Relaxed crystal structures

La2FeRhTe6 (P-3m1), relaxed in r2SCAN+rVV10:
{"group": "P-3m1", "cell": {"a": 4.235, "c": 19.385}, "sites": [["La", "2d", "1/3", "2/3", 0.1919], ["Fe", "1a", 0, 0, 0], ["Rh", "1b", 0, 0, 0.5], ["Te", "2d", "1/3", "2/3", 0.4411], ["Te", "2d", "1/3", "2/3", 0.7098], ["Te", "2d", "1/3", "2/3", 0.9231]]}

La2FeRhTe6 (P21/m), relaxed in r2SCAN+rVV10:
{"group": "P2_1/m", "cell": {"a": 8.74, "b": 4.258, "c": 14.61, "beta": 90.08}, "sites": [["La", "2e", 0.3886, 0.25, 0.8319], ["La", "2e", 0.8925, 0.25, 0.6717], ["Fe", "2e", 0.1625, 0.25, 0.054], ["Rh", "2e", 0.6739, 0.25, 0.4572], ["Te", "2e", 0.3292, 0.25, 0.2196], ["Te", "2e", 0.8178, 0.25, 0.2937], ["Te", "2e", 0.1522, 0.25, 0.4984], ["Te", "2e", 0.6564, 0.25, -0.0003], ["Te", "2e", 0.0107, 0.25, 0.8891], ["Te", "2e", 0.49, 0.25, 0.5985]]}

La2FeRhTe6 (P2/c), relaxed in r2SCAN+rVV10:
{"group": "P2/c", "cell": {"a": 6.138, "b": 12.368, "c": 7.461, "beta": 89.03}, "sites": [["La", "4g", 0.2532, 0.3234, -0.0434], ["Fe", "2e", 0, 0.9309, 0.25], ["Rh", "2f", 0.5, 0.9241, 0.25], ["Te", "4g", 0.265, 0.0721, 0.0795], ["Te", "4g", 0.251, 0.2286, 0.5622], ["Te", "2e", 0, 0.4719, 0.25], ["Te", "2f", 0.5, 0.4712, 0.25]]}

La2FeRhTe6 (P21/c), relaxed in r2SCAN+rVV10:
{"group": "P2_1/c", "cell": {"a": 8.523, "b": 14.651, "c": 8.693, "beta": 90}, "sites": [["La", "4e", 0.1264, 0.8302, 0.3885], ["La", "4e", 0.6258, 0.8307, 0.3904], ["Fe", "4e", 0.125, 0.0516, 0.1653], ["Rh", "4e", 0.6277, 0.0462, 0.1683], ["Te", "4e", 0.125, 0.2159, 0.3257], ["Te", "4e", 0.6242, 0.2074, 0.3187], ["Te", "4e", 0.1262, 0.4985, 0.1537], ["Te", "4e", 0.6202, 0.5004, 0.1559], ["Te", "4e", 0.1309, 0.8913, 0.0029], ["Te", "4e", 0.6168, 0.8969, 0.0001]]}

La2FeRhTe6 (Cmcm), relaxed in r2SCAN+rVV10:
{"group": "Cmcm", "cell": {"a": 4.393, "b": 119.448, "c": 4.36}, "sites": [["Fe", "4c", 0, 0.0056, 0.25], ["Fe", "4c", 0, 0.4939, 0.25], ["Rh", "4c", 0, 0.9828, 0.25], ["Rh", "4c", 0, 0.5171, 0.25], ["Te", "4c", 0, 0.0301, 0.25], ["Te", "4c", 0, 0.9416, 0.25], ["Te", "4c", 0, 0.5584, 0.25], ["La", "4c", 0, 0.0804, 0.25], ["Te", "4c", 0, 0.4117, 0.25], ["Te", "4c", 0, 0.1087, 0.25], ["La", "4c", 0, 0.3833, 0.25], ["Te", "4c", 0, 0.8613, 0.25], ["Te", "4c", 0, 0.6387, 0.25], ["Te", "4c", 0, 0.1701, 0.25], ["Te", "4c", 0, 0.3299, 0.25], ["La", "4c", 0, 0.8082, 0.25], ["Te", "4c", 0, 0.7002, 0.25], ["Te", "4c", 0, 0.7794, 0.25], ["La", "4c", 0, 0.7282, 0.25], ["Te", "4c", 0, 0.25, 0.25]]}

La2FeRhTe6 (P21/c), relaxed in r2SCAN+rVV10:
{"group": "P2_1/c", "cell": {"a": 26.93, "b": 12.556, "c": 6.635, "beta": 92.94}, "sites": [["Fe", "4e", -0.0004, 0.3277, -0.0027], ["Fe", "4e", 0.1139, -0.0035, 0.0253], ["Rh", "4e", 0.1046, 0.3326, 0.0092], ["Rh", "4e", 0.1029, 0.663, 0.0079], ["Te", "4e", 0.0523, 0.0033, 0.331], ["Te", "4e", 0.0552, 0.3352, 0.3481], ["Te", "4e", 0.0558, 0.6646, 0.3521], ["Te", "4e", 0.1589, -0.0021, 0.6691], ["Te", "4e", 0.1581, 0.3246, 0.682], ["Te", "4e", 0.1593, 0.6899, 0.6922], ["La", "4e", 0.2524, 0.1284, 0.475], ["La", "4e", 0.2527, 0.6282, 0.4289], ["Te", "4e", 0.2829, 0.3778, 0.4677], ["Te", "4e", 0.2832, 0.8778, 0.4456], ["Te", "4e", 0.3746, 0.1257, 0.4775], ["Te", "4e", 0.3748, 0.6257, 0.4705], ["La", "4e", 0.4071, 0.3752, 0.4817], ["La", "4e", 0.4072, 0.8753, 0.4799], ["Te", "4e", 0.4999, 0, 0.2499], ["Te", "4e", 0.5, 0.2501, 0.2516]]}

La2FeRhTe6 (P-1), relaxed in r2SCAN+rVV10:
{"group": "P-1", "cell": {"a": 4.276, "b": 8.862, "c": 15.017, "alpha": 90.24, "beta": 90.47, "gamma": 90.38}, "sites": [["La", "2i", 0.2454, 0.4005, 0.1785], ["La", "2i", 0.2476, 0.8858, 0.3352], ["Fe", "2i", 0.2741, 0.9274, 0.9628], ["Rh", "2i", 0.2517, 0.6748, 0.5399], ["Te", "2i", 0.2286, 0.0139, 0.1265], ["Te", "2i", 0.2476, 0.1522, 0.5001], ["Te", "2i", 0.249, 0.4862, 0.4055], ["Te", "2i", 0.2543, 0.8168, 0.699], ["Te", "2i", 0.2551, 0.3286, 0.7693], ["Te", "2i", 0.2556, 0.6476, 0.9813]]}

La2FeRhTe6 (Pmn21), relaxed in r2SCAN+rVV10:
{"group": "Pmn2_1", "cell": {"a": 4.248, "b": 8.688, "c": 14.692}, "sites": [["La", "2a", 0, 0.1406, 0.831], ["La", "2a", 0, 0.6399, 0.6695], ["Fe", "2a", 0, 0.9119, 0.0523], ["Rh", "2a", 0, 0.4197, 0.4539], ["Te", "2a", 0, 0.0752, 0.2159], ["Te", "2a", 0, 0.5666, 0.293], ["Te", "2a", 0, 0.908, 0.4974], ["Te", "2a", 0, 0.4038, -0.0015], ["Te", "2a", 0, 0.744, 0.8941], ["Te", "2a", 0, 0.2613, 0.608]]}

La2FeRhTe6 (C2/m), relaxed in r2SCAN+rVV10:
{"group": "C2/m", "cell": {"a": 30.871, "b": 4.305, "c": 8.682, "beta": 88.15}, "sites": [["La", "4i", 0.5982, 0, 0.1337], ["La", "4i", 0.6679, 0, 0.6215], ["Fe", "4i", 0.0506, 0, 0.6583], ["Rh", "4i", 0.2294, 0, 0.177], ["Te", "4i", 0.1152, 0, 0.8492], ["Te", "4i", 0.1537, 0, 0.3337], ["Te", "4i", 0.249, 0, 0.6506], ["Te", "4i", 0.7032, 0, 0.0156], ["Te", "4i", 0.5628, 0, 0.499], ["Te", "4i", 0.0162, 0, 0.1572]]}
